Relaxed structures from a DFT study of interstitial H at the single Shockley stacking fault (4,2) on (0001) in SiC (P63mc)

They can include metastable forms and reference structures, such as a clean host or a free molecule. Learned potentials proposed many of the starting structures, and made any amorphous part.

A guest at one site (C144HSi144, charge +1), relaxed in r2SCAN:
289
Lattice="9.2357 -5.3322 0 0 10.6644 0 -1.5393 -0.8887 30.214" pbc="T T T"
C 0.032 0.02 1.846
H 0.99 0.569 1.752
C 4.614 -2.666 1.891
C 7.668 -2.645 1.886
C 3.068 -0.011 1.898
C 6.154 0.013 1.889
C 1.524 2.664 1.897
C 4.615 2.665 1.891
C 7.71 2.684 1.889
C -0.003 5.33 1.891
C 3.087 5.325 1.889
C 6.179 5.336 1.889
C 1.542 7.964 1.886
Si 6.145 -3.55 2.525
Si 4.626 -0.889 2.523
Si 7.686 -0.867 2.523
Si 3.082 1.781 2.531
Si 6.155 1.786 2.522
Si 4.624 4.439 2.522
Si 7.681 4.435 2.544
Si 1.542 4.452 2.523
Si -0.003 7.098 2.525
Si 3.091 7.092 2.523
Si 1.608 -0.993 2.568
Si -0.056 1.89 2.567
C 6.155 -3.553 4.408
C 1.54 -0.896 4.417
C 4.619 -0.887 4.407
C 7.695 -0.885 4.407
C -0.007 1.783 4.417
C 3.079 1.778 4.408
C 6.159 1.782 4.405
C 1.541 4.445 4.407
C 4.622 4.445 4.405
C 7.709 4.452 4.406
C 0 7.109 4.408
C 3.081 7.108 4.407
Si 6.158 -1.775 5.043
Si 1.544 0.892 5.04
Si 4.621 0.89 5.042
Si 7.695 0.891 5.043
Si 3.081 3.558 5.042
Si 6.156 3.555 5.041
Si 1.541 6.221 5.043
Si 4.618 6.22 5.043
Si 7.688 -4.437 5.05
Si 3.091 -1.785 5.051
Si -0.001 3.571 5.051
Si 0 8.878 5.05
C 7.696 -4.442 6.925
C 3.08 -1.777 6.925
C 6.157 -1.776 6.923
C 1.538 0.889 6.918
C 4.619 0.89 6.921
C 7.696 0.89 6.923
C 0 3.557 6.925
C 3.079 3.556 6.921
C 6.16 3.558 6.92
C 1.54 6.222 6.923
C 4.618 6.221 6.923
C 0 8.887 6.925
Si 4.62 -2.666 7.563
Si 7.695 -2.664 7.563
Si 0 0.001 7.561
Si 3.08 0.002 7.56
Si 6.157 0.001 7.561
Si 1.54 2.668 7.56
Si 4.619 2.668 7.559
Si 7.696 2.666 7.562
Si 0 5.335 7.563
Si 3.079 5.333 7.561
Si 6.156 5.333 7.562
Si 1.54 7.998 7.563
C 4.618 -2.666 9.448
C 7.696 -2.665 9.448
C 0 0.001 9.447
C 3.078 0.001 9.446
C 6.157 0.001 9.448
C 1.539 2.666 9.446
C 4.618 2.667 9.446
C 7.696 2.667 9.448
C 0 5.333 9.448
C 3.078 5.333 9.448
C 6.157 5.333 9.448
C 1.539 7.999 9.448
Si 7.696 -4.443 10.078
Si 3.078 -1.776 10.078
Si 6.157 -1.777 10.079
Si 1.539 0.889 10.078
Si 4.617 0.89 10.077
Si 7.696 0.889 10.079
Si 0 3.555 10.078
Si 3.078 3.555 10.077
Si 6.157 3.555 10.078
Si 1.539 6.221 10.079
Si 4.617 6.221 10.079
Si -0.001 8.888 10.078
C 7.695 -4.443 11.96
C 3.078 -1.777 11.96
C 6.156 -1.777 11.961
C 1.538 0.889 11.96
C 4.617 0.889 11.96
C 7.695 0.889 11.961
C -0.001 3.555 11.96
C 3.078 3.555 11.96
C 6.156 3.555 11.96
C 1.538 6.221 11.961
C 4.617 6.221 11.961
C -0.001 8.887 11.96
Si 6.156 -3.555 12.591
Si 1.538 -0.888 12.59
Si 4.617 -0.888 12.59
Si 7.695 -0.888 12.591
Si -0.001 1.778 12.59
Si 3.077 1.778 12.59
Si 6.156 1.778 12.59
Si 1.538 4.444 12.59
Si 4.617 4.444 12.59
Si 7.695 4.444 12.591
Si -0.001 7.11 12.591
Si 3.077 7.11 12.591
C 6.155 -3.555 14.475
C 1.538 -0.889 14.475
C 4.616 -0.889 14.475
C 7.695 -0.889 14.475
C -0.002 1.777 14.475
C 3.077 1.777 14.475
C 6.155 1.777 14.475
C 1.538 4.443 14.475
C 4.616 4.443 14.475
C 7.695 4.443 14.475
C -0.002 7.11 14.475
C 3.077 7.11 14.475
Si 4.616 -2.666 15.103
Si 7.695 -2.666 15.103
Si -0.002 0 15.103
Si 3.077 0 15.103
Si 6.155 0 15.103
Si 1.537 2.666 15.103
Si 4.616 2.666 15.103
Si 7.695 2.666 15.103
Si -0.002 5.332 15.103
Si 3.077 5.332 15.103
Si 6.155 5.332 15.103
Si 1.537 7.998 15.103
C 4.615 -2.666 16.989
C 7.694 -2.667 16.989
C -0.002 0 16.989
C 3.076 0 16.989
C 6.155 0 16.989
C 1.537 2.666 16.989
C 4.615 2.666 16.989
C 7.694 2.666 16.989
C -0.002 5.332 16.989
C 3.076 5.332 16.989
C 6.155 5.332 16.989
C 1.537 7.998 16.989
Si 7.694 -4.444 17.619
Si 3.076 -1.778 17.619
Si 6.155 -1.778 17.619
Si 1.537 0.888 17.619
Si 4.615 0.888 17.619
Si 7.694 0.888 17.619
Si -0.002 3.554 17.619
Si 3.076 3.554 17.619
Si 6.155 3.554 17.619
Si 1.537 6.221 17.619
Si 4.615 6.22 17.619
Si -0.002 8.887 17.619
C 7.693 -4.444 19.514
C 3.075 -1.778 19.513
C 6.154 -1.778 19.513
C 1.536 0.888 19.514
C 4.615 0.888 19.513
C 7.693 0.888 19.514
C -0.003 3.554 19.513
C 3.075 3.554 19.513
C 6.154 3.554 19.514
C 1.536 6.22 19.513
C 4.615 6.22 19.514
C -0.003 8.886 19.514
Si 4.615 -2.667 20.135
Si 7.693 -2.667 20.135
Si -0.003 -0.001 20.135
Si 3.075 -0.001 20.135
Si 6.154 -0.001 20.135
Si 1.536 2.665 20.135
Si 4.615 2.665 20.135
Si 7.693 2.665 20.135
Si -0.003 5.331 20.135
Si 3.075 5.331 20.135
Si 6.154 5.331 20.135
Si 1.536 7.998 20.135
C 4.614 -2.667 22.025
C 7.693 -2.667 22.025
C -0.004 -0.001 22.025
C 3.075 -0.001 22.025
C 6.153 -0.001 22.025
C 1.535 2.665 22.025
C 4.614 2.665 22.025
C 7.693 2.665 22.025
C -0.004 5.331 22.025
C 3.075 5.331 22.025
C 6.153 5.331 22.025
C 1.536 7.997 22.025
Si 6.153 -3.556 22.651
Si 1.536 -0.89 22.652
Si 4.614 -0.89 22.652
Si 7.693 -0.89 22.652
Si -0.004 1.776 22.652
Si 3.074 1.776 22.652
Si 6.153 1.776 22.651
Si 1.535 4.442 22.652
Si 4.614 4.442 22.651
Si 7.693 4.442 22.651
Si -0.004 7.108 22.651
Si 3.075 7.108 22.652
C 6.153 -3.556 24.549
C 7.692 -0.889 24.55
C 3.073 1.775 24.55
C 6.152 1.776 24.549
C 4.613 4.442 24.549
C 7.692 4.442 24.549
C -0.004 7.108 24.549
C 3.075 7.108 24.55
C 1.535 -0.89 24.55
C 4.613 -0.89 24.551
C -0.004 1.776 24.55
C 1.535 4.442 24.551
Si 4.613 -2.667 25.168
Si 7.692 -2.666 25.166
Si -0.004 -0.001 25.167
Si 3.074 -0.002 25.169
Si 6.152 -0.001 25.168
Si 1.535 2.664 25.169
Si 4.612 2.664 25.165
Si 7.692 2.664 25.165
Si -0.004 5.33 25.168
Si 3.074 5.33 25.168
Si 6.152 5.331 25.165
Si 1.536 7.996 25.167
C 4.613 -2.668 27.063
C 7.691 -2.665 27.062
C -0.005 -0.002 27.063
C 3.073 -0.002 27.065
C 6.152 -0.001 27.063
C 1.534 2.664 27.065
C 4.61 2.662 27.059
C 7.691 2.663 27.06
C -0.005 5.33 27.063
C 3.074 5.33 27.063
C 6.151 5.331 27.06
C 1.536 7.995 27.062
Si 7.69 -4.441 27.673
Si 3.074 -1.779 27.683
Si 6.152 -1.778 27.682
Si 1.534 0.887 27.685
Si 4.613 0.887 27.683
Si 7.691 0.886 27.681
Si 6.147 3.55 27.667
Si -0.005 3.554 27.683
Si 3.073 3.553 27.683
Si 1.535 6.218 27.682
Si 4.612 6.22 27.681
Si -0.002 8.882 27.673
C 7.686 -4.444 29.573
C 3.074 -1.78 29.58
C 6.152 -1.777 29.578
C 1.532 0.886 29.585
C 4.613 0.888 29.58
C 7.691 0.886 29.578
C 6.139 3.546 29.564
C -0.006 3.554 29.58
C 3.074 3.553 29.58
C 1.536 6.218 29.578
C 4.612 6.219 29.578
C -0.007 8.88 29.574
Si 7.671 4.43 30.124
Si 6.146 -3.551 30.198
Si 1.537 -0.895 30.201
Si 4.613 -0.888 30.205
Si 7.691 -0.891 30.206
Si -0.007 1.78 30.201
Si 3.074 1.776 30.207
Si 6.153 1.773 30.201
Si 1.537 4.44 30.205
Si 4.611 4.444 30.201
Si -0.003 7.1 30.198
Si 3.073 7.107 30.206

A guest at one site (C144HSi144, charge +1), relaxed in r2SCAN:
289
Lattice="9.2357 -5.3322 0 0 10.6644 0 -1.5393 -0.8887 30.214" pbc="T T T"
C 4.61 -2.668 1.894
C 7.685 -2.67 1.89
C -0.01 -0.005 1.888
C 3.067 -0.031 1.876
C 6.151 -0.006 1.891
C 1.507 2.672 1.876
C 4.603 2.658 1.882
C 7.685 2.661 1.893
C -0.006 5.327 1.894
C 3.07 5.331 1.891
C 6.147 5.326 1.893
C 1.529 7.991 1.89
Si 3.023 1.745 2.297
Si 6.148 -3.559 2.517
Si 1.519 -0.905 2.51
Si 4.623 -0.896 2.521
Si 7.692 -0.894 2.518
Si -0.025 1.769 2.51
Si 6.158 1.763 2.515
Si 7.686 4.438 2.517
Si 1.535 4.452 2.521
Si 4.605 4.453 2.515
Si -0.008 7.105 2.517
Si 3.071 7.11 2.518
H 3.844 2.222 3.732
C 6.16 -3.556 4.406
C 1.546 -0.884 4.397
C 4.619 -0.893 4.412
C 7.697 -0.889 4.407
C 0.007 1.782 4.397
C 6.153 1.773 4.412
C 1.536 4.448 4.412
C 4.611 4.443 4.412
C 7.695 4.443 4.406
C 0 7.114 4.406
C 3.078 7.111 4.407
C 3.127 1.806 4.473
Si 7.697 -4.445 5.038
Si 3.08 -1.781 5.043
Si 6.165 -1.784 5.043
Si 1.519 0.878 5.019
Si 7.704 0.888 5.042
Si -0.003 3.559 5.043
Si 6.159 3.557 5.046
Si 1.537 6.232 5.043
Si 4.62 6.229 5.042
Si -0.002 8.889 5.038
Si 4.671 0.844 5.104
Si 3.065 3.624 5.105
C 7.703 -4.44 6.92
C 3.082 -1.775 6.924
C 6.163 -1.775 6.926
C 1.56 0.901 6.899
C 7.702 0.892 6.925
C 0.004 3.558 6.924
C 6.161 3.558 6.926
C 1.544 6.226 6.926
C 4.623 6.225 6.925
C 0.006 8.892 6.92
C 4.632 0.885 6.955
C 3.082 3.57 6.956
Si 4.624 -2.662 7.564
Si 7.701 -2.664 7.563
Si 0.008 0.005 7.553
Si 3.085 -0.002 7.567
Si 6.174 -0.004 7.579
Si 1.54 2.673 7.568
Si 4.628 2.673 7.576
Si 7.703 2.67 7.563
Si 0.006 5.336 7.564
Si 6.163 5.337 7.563
Si 3.083 5.35 7.579
Si 1.543 8.002 7.563
C 7.701 -2.663 9.45
C 0.009 0.005 9.442
C 1.543 8.002 9.45
C 4.622 -2.662 9.451
C 3.081 0.003 9.451
C 6.165 0.001 9.459
C 1.543 2.668 9.451
C 4.623 2.67 9.457
C 7.701 2.67 9.45
C 0.005 5.335 9.451
C 3.083 5.339 9.459
C 6.162 5.336 9.45
Si 7.702 -4.44 10.079
Si 3.082 -1.775 10.082
Si 6.162 -1.776 10.085
Si 1.543 0.892 10.083
Si 4.623 0.891 10.084
Si 7.703 0.892 10.085
Si 0.003 3.558 10.082
Si 3.082 3.559 10.084
Si 6.163 3.559 10.084
Si 1.542 6.226 10.085
Si 4.624 6.226 10.085
Si 0.005 8.891 10.079
C 7.701 -4.442 11.962
C 3.082 -1.775 11.964
C 6.161 -1.776 11.966
C 1.542 0.891 11.964
C 4.621 0.89 11.965
C 7.7 0.892 11.965
C 0.003 3.557 11.964
C 3.081 3.557 11.965
C 6.161 3.557 11.964
C 1.542 6.224 11.966
C 4.622 6.224 11.965
C 0.003 8.891 11.962
Si 6.161 -3.553 12.595
Si 1.542 -0.886 12.595
Si 4.621 -0.887 12.595
Si 7.7 -0.886 12.595
Si 0.003 1.78 12.595
Si 3.081 1.779 12.595
Si 6.16 1.78 12.595
Si 1.542 4.446 12.595
Si 4.621 4.446 12.595
Si 7.7 4.446 12.594
Si 0.003 7.113 12.595
Si 3.082 7.112 12.595
C 6.159 -3.554 14.479
C 1.541 -0.887 14.478
C 4.619 -0.887 14.479
C 7.698 -0.887 14.479
C 0.002 1.779 14.478
C 3.08 1.779 14.479
C 6.159 1.779 14.479
C 1.541 4.445 14.479
C 4.619 4.445 14.479
C 7.698 4.445 14.478
C 0.002 7.112 14.479
C 3.08 7.111 14.479
Si 4.62 -2.665 15.107
Si 7.698 -2.665 15.107
Si 0.001 0.001 15.107
Si 3.08 0.001 15.107
Si 6.158 0.001 15.107
Si 1.54 2.667 15.107
Si 4.619 2.667 15.107
Si 7.698 2.668 15.107
Si 0.001 5.334 15.107
Si 3.08 5.334 15.107
Si 6.159 5.333 15.107
Si 1.541 8 15.107
C 4.618 -2.666 16.992
C 7.697 -2.666 16.992
C 0 0.001 16.992
C 3.078 0 16.992
C 6.157 0.001 16.992
C 1.539 2.667 16.992
C 4.618 2.667 16.992
C 7.696 2.667 16.992
C 0 5.333 16.992
C 3.079 5.333 16.992
C 6.157 5.333 16.992
C 1.539 7.999 16.992
Si 7.696 -4.443 17.623
Si 3.078 -1.777 17.623
Si 6.157 -1.777 17.623
Si 1.539 0.889 17.623
Si 4.617 0.889 17.623
Si 7.696 0.889 17.623
Si 0 3.555 17.623
Si 3.078 3.555 17.623
Si 6.157 3.555 17.623
Si 1.539 6.221 17.623
Si 4.618 6.221 17.623
Si 0 8.887 17.623
C 7.695 -4.444 19.516
C 3.077 -1.778 19.516
C 6.155 -1.778 19.516
C 1.537 0.888 19.516
C 4.616 0.888 19.516
C 7.695 0.888 19.516
C -0.002 3.554 19.516
C 3.077 3.554 19.516
C 6.155 3.554 19.516
C 1.537 6.22 19.516
C 4.616 6.22 19.516
C -0.002 8.887 19.516
Si 4.616 -2.667 20.138
Si 7.694 -2.667 20.138
Si -0.002 -0.001 20.138
Si 3.076 -0.001 20.138
Si 6.155 -0.001 20.138
Si 1.537 2.665 20.138
Si 4.616 2.665 20.138
Si 7.694 2.665 20.138
Si -0.002 5.332 20.138
Si 3.076 5.332 20.138
Si 6.155 5.331 20.138
Si 1.537 7.998 20.138
C 4.614 -2.668 22.027
C 7.693 -2.668 22.027
C -0.004 -0.002 22.028
C 3.075 -0.002 22.028
C 6.153 -0.002 22.027
C 1.536 2.665 22.028
C 4.614 2.665 22.027
C 7.693 2.665 22.027
C -0.004 5.331 22.027
C 3.075 5.331 22.027
C 6.153 5.331 22.027
C 1.536 7.997 22.027
Si 6.153 -3.557 22.655
Si 1.535 -0.89 22.655
Si 4.614 -0.89 22.655
Si 7.693 -0.89 22.655
Si -0.004 1.776 22.655
Si 3.075 1.776 22.655
Si 6.153 1.776 22.655
Si 1.535 4.442 22.655
Si 4.614 4.442 22.655
Si 7.692 4.442 22.655
Si -0.004 7.108 22.655
Si 3.075 7.108 22.655
C 6.152 -3.558 24.552
C 1.534 -0.891 24.552
C 4.612 -0.891 24.552
C 7.691 -0.891 24.552
C -0.005 1.775 24.552
C 3.073 1.775 24.552
C 6.151 1.775 24.552
C 1.534 4.441 24.552
C 4.612 4.441 24.552
C 7.691 4.441 24.552
C -0.006 7.107 24.552
C 3.073 7.107 24.552
Si 4.613 -2.669 25.17
Si 7.69 -2.669 25.17
Si -0.006 -0.003 25.169
Si 3.073 -0.003 25.17
Si 6.152 -0.003 25.17
Si 1.534 2.663 25.17
Si 4.612 2.663 25.17
Si 7.69 2.663 25.17
Si -0.006 5.33 25.17
Si 3.073 5.33 25.17
Si 6.151 5.329 25.17
Si 1.534 7.995 25.17
C 4.612 -2.67 27.064
C 7.689 -2.669 27.064
C -0.008 -0.004 27.064
C 3.072 -0.004 27.065
C 6.151 -0.004 27.064
C 1.532 2.663 27.065
C 4.61 2.662 27.064
C 7.688 2.662 27.063
C -0.007 5.33 27.064
C 3.071 5.329 27.064
C 6.149 5.328 27.063
C 1.532 7.995 27.064
Si 7.686 -4.448 27.679
Si 3.073 -1.783 27.68
Si 6.15 -1.781 27.684
Si 1.531 0.885 27.678
Si 4.612 0.885 27.681
Si 7.689 0.885 27.685
Si -0.008 3.554 27.68
Si 3.072 3.553 27.681
Si 6.149 3.551 27.684
Si 1.532 6.218 27.684
Si 4.61 6.217 27.685
Si -0.009 8.881 27.679
C 7.683 -4.449 29.574
C 3.074 -1.785 29.576
C 6.149 -1.781 29.58
C 1.529 0.883 29.583
C 4.612 0.883 29.578
C 7.687 0.884 29.58
C -0.009 3.556 29.576
C 3.07 3.553 29.578
C 6.148 3.55 29.58
C 1.531 6.217 29.58
C 4.609 6.216 29.58
C -0.012 8.879 29.574
Si 6.145 -3.558 30.205
Si 1.531 -0.91 30.177
Si 4.611 -0.894 30.204
Si 7.687 -0.891 30.207
Si -0.024 1.782 30.177
Si 3.079 1.778 30.183
Si 6.15 1.774 30.206
Si 1.531 4.442 30.204
Si 4.611 4.44 30.206
Si 7.686 4.438 30.202
Si -0.009 7.102 30.205
Si 3.071 7.103 30.207

A guest at one site (C144HSi144, charge +1), relaxed in r2SCAN:
289
Lattice="9.2357 -5.3322 0 0 10.6644 0 -1.5393 -0.8887 30.214" pbc="T T T"
C 4.618 -2.672 1.892
C 7.697 -2.672 1.892
C 0.001 -0.006 1.892
C 3.079 -0.006 1.892
C 6.158 -0.006 1.892
C 1.54 2.66 1.892
C 4.619 2.66 1.892
C 7.697 2.66 1.892
C 0.001 5.326 1.892
C 3.079 5.326 1.892
C 6.158 5.326 1.892
C 1.54 7.992 1.892
Si 6.157 -3.561 2.51
Si 1.54 -0.895 2.509
Si 4.619 -0.895 2.51
Si 7.697 -0.895 2.51
Si 0.001 1.771 2.51
Si 3.079 1.771 2.51
Si 6.158 1.771 2.51
Si 1.54 4.437 2.51
Si 4.619 4.437 2.51
Si 7.697 4.437 2.51
Si 0.001 7.102 2.51
Si 3.079 7.102 2.51
C 6.156 -3.562 4.404
C 1.54 -0.898 4.404
C 4.619 -0.897 4.404
C 7.696 -0.897 4.404
C 0 1.769 4.405
C 3.079 1.769 4.405
C 6.159 1.77 4.404
C 1.54 4.435 4.404
C 4.619 4.436 4.404
C 7.697 4.436 4.404
C 0.001 7.1 4.403
C 3.079 7.1 4.403
Si 7.694 -4.451 5.02
Si 3.08 -1.788 5.019
Si 6.158 -1.785 5.024
Si 1.54 0.88 5.018
Si 4.621 0.881 5.02
Si 7.697 0.88 5.025
Si -0.001 3.548 5.021
Si 3.08 3.548 5.021
Si 6.158 3.547 5.024
Si 1.54 6.212 5.024
Si 4.618 6.212 5.025
Si 0 8.876 5.019
C 7.692 -4.451 6.916
C 3.081 -1.792 6.914
C 6.158 -1.786 6.92
C 1.54 0.877 6.923
C 4.623 0.881 6.916
C 7.697 0.878 6.92
C -0.002 3.547 6.918
C 3.081 3.547 6.918
C 6.158 3.546 6.92
C 1.54 6.211 6.92
C 4.618 6.211 6.92
C -0.001 8.873 6.914
Si 4.621 -2.678 7.545
Si 7.695 -2.674 7.544
Si -0.014 -0.018 7.517
Si 3.094 -0.018 7.517
Si 6.16 -0.01 7.547
Si 1.54 2.667 7.523
Si 4.62 2.658 7.544
Si 7.694 2.654 7.545
Si 0 5.324 7.546
Si 3.079 5.324 7.546
Si 6.155 5.322 7.547
Si 1.54 7.986 7.542
C 4.62 -2.678 9.444
C 7.694 -2.674 9.445
C -0.021 -0.025 9.43
C 3.1 -0.025 9.43
C 6.156 -0.008 9.448
C 1.54 2.649 9.436
C 4.621 2.658 9.445
C 7.695 2.654 9.444
C 0.002 5.32 9.447
C 3.078 5.32 9.447
C 6.16 5.324 9.448
C 1.54 7.987 9.442
Si 1.54 0.824 9.852
Si 7.687 -4.443 10.075
Si 3.083 -1.803 10.064
Si 6.154 -1.784 10.072
Si 4.628 0.889 10.075
Si 7.696 0.879 10.071
Si -0.013 3.548 10.069
Si 3.093 3.548 10.069
Si 6.161 3.548 10.072
Si 1.54 6.209 10.071
Si 4.619 6.212 10.071
Si -0.004 8.861 10.064
H 1.54 1.775 11.287
C 7.692 -4.444 11.966
C 3.079 -1.769 11.951
C 6.157 -1.777 11.961
C 1.54 0.945 12.027
C 4.623 0.888 11.966
C 7.7 0.891 11.96
C -0.002 3.549 11.966
C 3.081 3.549 11.966
C 6.159 3.555 11.961
C 1.54 6.219 11.96
C 4.616 6.223 11.96
C 0.001 8.895 11.951
Si 6.148 -3.551 12.598
Si 1.54 -0.911 12.573
Si 4.623 -0.889 12.597
Si 7.692 -0.883 12.596
Si 6.168 1.781 12.598
Si 1.54 4.446 12.601
Si 4.623 4.45 12.596
Si 7.693 4.443 12.597
Si 0.003 7.109 12.593
Si 3.077 7.109 12.593
Si -0.066 1.801 12.659
Si 3.145 1.801 12.659
C 6.156 -3.549 14.481
C 1.54 -0.864 14.454
C 4.618 -0.884 14.479
C 7.696 -0.882 14.48
C -0.01 1.788 14.511
C 3.09 1.788 14.511
C 6.159 1.783 14.481
C 1.54 4.448 14.481
C 4.62 4.45 14.48
C 7.697 4.448 14.479
C 0.002 7.117 14.475
C 3.078 7.117 14.475
Si 4.617 -2.661 15.114
Si 7.684 -2.653 15.129
Si -0.005 0.004 15.118
Si 3.085 0.004 15.117
Si 6.158 0.006 15.114
Si 1.54 2.679 15.126
Si 4.631 2.679 15.129
Si 7.699 2.671 15.114
Si 0 5.339 15.113
Si 3.08 5.339 15.113
Si 6.158 5.339 15.114
Si 1.54 8.007 15.103
C 4.618 -2.661 16.994
C 7.693 -2.658 17.003
C 0.002 0.004 16.995
C 3.078 0.004 16.995
C 6.157 0.005 16.995
C 1.54 2.673 17.001
C 4.622 2.674 17.003
C 7.698 2.671 16.994
C 0 5.338 16.993
C 3.08 5.338 16.993
C 6.159 5.337 16.995
C 1.54 8.009 16.986
Si 7.697 -4.438 17.633
Si 3.079 -1.773 17.632
Si 6.155 -1.771 17.636
Si 1.54 0.893 17.634
Si 4.619 0.894 17.633
Si 7.697 0.894 17.632
Si 0 3.562 17.635
Si 3.08 3.562 17.635
Si 6.161 3.561 17.636
Si 1.54 6.228 17.627
Si 4.619 6.226 17.632
Si 0.001 8.891 17.632
C 7.698 -4.44 19.52
C 3.079 -1.774 19.519
C 6.156 -1.773 19.522
C 1.54 0.892 19.52
C 4.618 0.892 19.52
C 7.697 0.892 19.52
C 0.001 3.559 19.521
C 3.079 3.559 19.521
C 6.159 3.559 19.522
C 1.54 6.226 19.516
C 4.619 6.224 19.52
C 0.001 8.89 19.519
Si 4.618 -2.663 20.149
Si 7.697 -2.662 20.149
Si 0.001 0.003 20.149
Si 3.079 0.003 20.149
Si 6.158 0.004 20.149
Si 1.54 2.67 20.149
Si 4.619 2.67 20.149
Si 7.698 2.669 20.149
Si 0.001 5.337 20.148
Si 3.079 5.337 20.148
Si 6.158 5.336 20.149
Si 1.54 8.002 20.148
C 4.618 -2.665 22.032
C 7.697 -2.664 22.032
C 0.001 0.001 22.031
C 3.079 0.001 22.031
C 6.158 0.002 22.032
C 1.54 2.668 22.031
C 4.619 2.668 22.032
C 7.698 2.668 22.032
C 0.001 5.334 22.031
C 3.079 5.334 22.031
C 6.158 5.334 22.032
C 1.54 8 22.031
Si 6.158 -3.553 22.665
Si 1.54 -0.887 22.665
Si 4.619 -0.887 22.665
Si 7.697 -0.887 22.665
Si 0.001 1.779 22.665
Si 3.079 1.779 22.665
Si 6.158 1.779 22.665
Si 1.54 4.445 22.665
Si 4.618 4.445 22.665
Si 7.697 4.445 22.665
Si 0.001 7.111 22.665
Si 3.079 7.111 22.665
C 6.158 -3.555 24.556
C 1.54 -0.889 24.556
C 4.619 -0.889 24.556
C 7.697 -0.889 24.556
C 0.001 1.777 24.556
C 3.079 1.777 24.556
C 6.158 1.777 24.556
C 1.54 4.443 24.556
C 4.618 4.443 24.556
C 7.697 4.443 24.556
C 0.001 7.109 24.556
C 3.079 7.109 24.556
Si 4.619 -2.667 25.181
Si 7.697 -2.667 25.181
Si 0.001 -0.001 25.181
Si 3.079 -0.001 25.181
Si 6.158 -0.001 25.181
Si 1.54 2.665 25.18
Si 4.619 2.665 25.181
Si 7.697 2.665 25.181
Si 0.001 5.332 25.181
Si 3.079 5.332 25.181
Si 6.158 5.332 25.181
Si 1.54 7.998 25.181
C 4.619 -2.668 27.068
C 7.697 -2.668 27.068
C 0.001 -0.002 27.068
C 3.079 -0.002 27.068
C 6.158 -0.002 27.068
C 1.54 2.664 27.068
C 4.619 2.664 27.068
C 7.697 2.664 27.068
C 0.001 5.33 27.068
C 3.079 5.33 27.068
C 6.158 5.33 27.068
C 1.54 7.996 27.068
Si 7.697 -4.446 27.692
Si 3.079 -1.78 27.692
Si 6.158 -1.78 27.692
Si 1.54 0.886 27.692
Si 4.619 0.886 27.692
Si 7.697 0.886 27.692
Si 0.001 3.552 27.692
Si 3.079 3.552 27.692
Si 6.158 3.552 27.692
Si 1.54 6.218 27.692
Si 4.619 6.218 27.692
Si 0.001 8.884 27.692
C 7.697 -4.448 29.582
C 3.079 -1.782 29.582
C 6.158 -1.782 29.582
C 1.54 0.884 29.582
C 4.619 0.884 29.582
C 7.697 0.884 29.582
C 0.001 3.55 29.582
C 3.079 3.55 29.582
C 6.158 3.551 29.582
C 1.54 6.217 29.582
C 4.619 6.217 29.582
C 0.001 8.883 29.582
Si 6.158 -3.559 30.209
Si 1.54 -0.893 30.209
Si 4.619 -0.893 30.209
Si 0.001 1.773 30.209
Si 3.079 1.773 30.209
Si 6.158 1.773 30.209
Si -1.539 4.439 30.209
Si 1.54 4.439 30.209
Si 4.618 4.439 30.209
Si 0.001 7.105 30.209
Si 3.079 7.105 30.209
Si -1.539 9.771 30.209
